Relaxed structures: ZnSe0.5Te0.5/Zn0.9375Mg0.0625S0.3125Se0.6875 on GaAs(001)

Each layer is strained to the substrate's lattice, and an alloy is one quasirandom cell.

A superlattice of the two layers (MgS9Se29Te10Zn47), relaxed in r2SCAN:
96
Lattice="7.9917 0 0 0 7.9917 0 0 0 34.7728" pbc="T T T"
Zn 3.977 0.025 0.816
Zn 0.01 0.094 0.822
Zn 7.913 3.914 0.788
Zn 4.063 4.007 0.77
Se 5.994 0.035 2.241
Se 1.989 0.049 2.276
Te 1.991 3.986 2.333
Se 5.989 3.971 2.282
Zn 6.06 6.013 3.647
Zn 5.981 1.984 3.745
Zn 1.91 6.129 3.786
Zn 2.006 1.905 3.879
Se 7.949 1.97 5.237
Se 7.94 6.048 5.232
Se 4.034 1.943 5.259
Te 4.027 6.024 5.277
Zn 7.972 4.013 6.617
Zn 7.902 0.014 6.737
Zn 3.994 3.874 6.736
Zn 4.09 0.091 6.865
Te 1.963 0.022 8.347
Se 6.034 0.05 8.331
Te 1.954 3.949 8.324
Te 6.021 3.975 8.336
Zn 5.999 6.113 9.814
Zn 6.08 1.91 9.931
Zn 2.017 5.97 9.932
Zn 1.879 1.991 10.044
Se 7.939 1.949 11.526
Te 4.018 1.961 11.524
Te 4.045 6.027 11.53
Te 7.963 6.021 11.511
Zn 7.894 3.893 12.994
Zn 7.969 0.081 13.124
Zn 4.132 3.99 13.119
Zn 3.988 0.002 13.239
Se 1.947 0.032 14.607
Se 6.022 0.021 14.634
Te 1.973 3.963 14.558
Se 6.053 3.95 14.61
Zn 6.106 5.97 16.011
Zn 6.011 1.994 16.117
Zn 1.876 6.07 16.061
Zn 1.987 1.923 16.166
Se 4.005 1.995 17.55
Te 4.001 5.98 17.54
Se 7.989 1.983 17.587
Se 7.981 5.977 17.595
Zn 4.021 0.083 19.049
Zn 0.068 3.97 19.049
Zn 7.985 7.981 19.013
Zn 3.926 3.897 19.097
Se 2.003 0.011 20.432
S 1.993 3.949 20.44
Se 5.999 3.945 20.437
Se 6.006 0.022 20.459
Zn 1.995 2.035 21.841
Zn 2.064 5.919 21.753
Zn 5.929 5.975 21.802
Zn 6.016 1.986 21.922
Se 0.011 5.983 23.114
S 3.989 5.98 23.119
S 0.031 1.989 23.176
S 3.984 1.989 23.152
Zn 4.013 4 24.416
Zn 3.96 7.967 24.435
Zn 0.059 0.027 24.495
Zn 0 3.95 24.475
Se 2.021 4.038 25.831
S 2.023 7.934 25.795
Se 5.99 0.01 25.869
Se 5.988 3.993 25.878
Mg 1.999 1.918 27.224
Zn 2.006 6.058 27.214
Zn 5.983 2.008 27.323
Zn 6.003 5.997 27.305
Se 0.036 6.003 28.703
Se 3.973 6.003 28.697
Se 4.012 2.017 28.753
Se 7.967 2.012 28.76
Zn 3.991 0.005 30.122
Zn 0.07 4.022 30.183
Zn 3.925 4.02 30.168
Zn 0 7.989 30.15
Se 5.978 0.015 31.537
Se 5.981 4.023 31.531
Se 2.009 0.019 31.559
S 2.01 4.005 31.552
Zn 5.973 2.016 32.948
Zn 2.017 2.075 32.937
Zn 2.061 5.946 32.906
Zn 5.919 6.021 32.943
S 7.986 2.005 34.21
S 3.998 2.013 34.255
S 3.988 6.013 34.275
Se 7.989 6.003 34.263
